Relaxed structures from a DFT study of the aqueous cleavage of the Si-Cl bond of Si(OH)3-Cl by F⁻; 3 further explicit waters

They can include metastable forms and fragments. Learned potentials proposed many of the starting structures.

The reactants' complex (1 Cl, 1 F, 9 H, 6 O and 1 Si atoms, charge -1, singlet), relaxed in B3LYP-D4 in a continuum of water:
18
pbc="F F F"
O 1.052 2.305 0.364
Si -0.149 1.778 -0.596
O 0.431 0.707 -1.674
O -1.444 1.223 0.201
Cl -0.767 3.503 -1.595
F -1.75 -1.262 0.339
O 2.142 0.333 1.788
O -1.051 -1.46 -2.143
O 0.513 -1.816 1.487
H 1.501 1.596 0.91
H -0.135 -0.072 -1.943
H -1.595 0.219 0.276
H 2.995 0.062 1.416
H 1.55 -0.459 1.682
H -1.824 -1.314 -2.709
H -1.405 -1.482 -1.209
H -0.374 -1.625 1.069
H 0.31 -2.235 2.336

The products' complex (1 Cl, 1 F, 9 H, 6 O and 1 Si atoms, charge -1, singlet), relaxed in B3LYP-D4 in a continuum of water:
18
pbc="F F F"
O -0.134 0.29 2.121
Si 0.328 1.529 1.182
O -0.863 2.082 0.228
O 1.711 1.248 0.382
Cl -0.669 -2.035 -1.689
F 0.663 2.74 2.196
O 0.39 -2.164 1.245
O 1.482 0.2 -2.058
O -2.551 0.285 -0.769
H 0.081 -0.639 1.819
H 0.086 -2.173 0.304
H 1.659 0.861 -0.538
H 1.345 -2.329 1.198
H -1.996 -0.481 -1.057
H 0.823 -0.533 -1.988
H 2.298 -0.227 -2.363
H -3.132 -0.076 -0.08
H -1.521 1.422 -0.134

An intermediate (1 Cl, 1 F, 9 H, 6 O and 1 Si atoms, charge -1, singlet), relaxed in B3LYP-D4 in a continuum of water:
18
pbc="F F F"
O -2.279 1.737 1.059
Si -1.465 0.351 0.639
O -0.438 -0.348 1.714
O -1.908 -0.486 -0.735
Cl -3.272 -0.846 1.76
F -0.263 1.197 -0.234
O 2.006 0.108 -1.275
O 0.158 -1.941 -2.032
O 2.297 -0.148 1.468
H -1.844 2.539 0.728
H 0.53 -0.186 1.588
H -2.653 -1.087 -0.578
H 2.54 0.642 -1.883
H 1.217 0.649 -1.065
H 0.91 -1.334 -1.881
H -0.594 -1.472 -1.612
H 2.395 -0.043 0.494
H 2.662 0.668 1.844

A reactant or product on its own (1 Cl, 3 H, 3 O and 1 Si atoms, singlet), relaxed in B3LYP-D4 in a continuum of water:
8
pbc="F F F"
O -0.016 1.149 -1.121
Si 0.02 0.012 0.037
O 0.759 -1.314 -0.537
O -1.501 -0.362 0.462
Cl 1.051 0.726 1.688
H 0.806 1.547 -1.448
H 0.957 -2.062 0.048
H -2.076 0.305 0.869
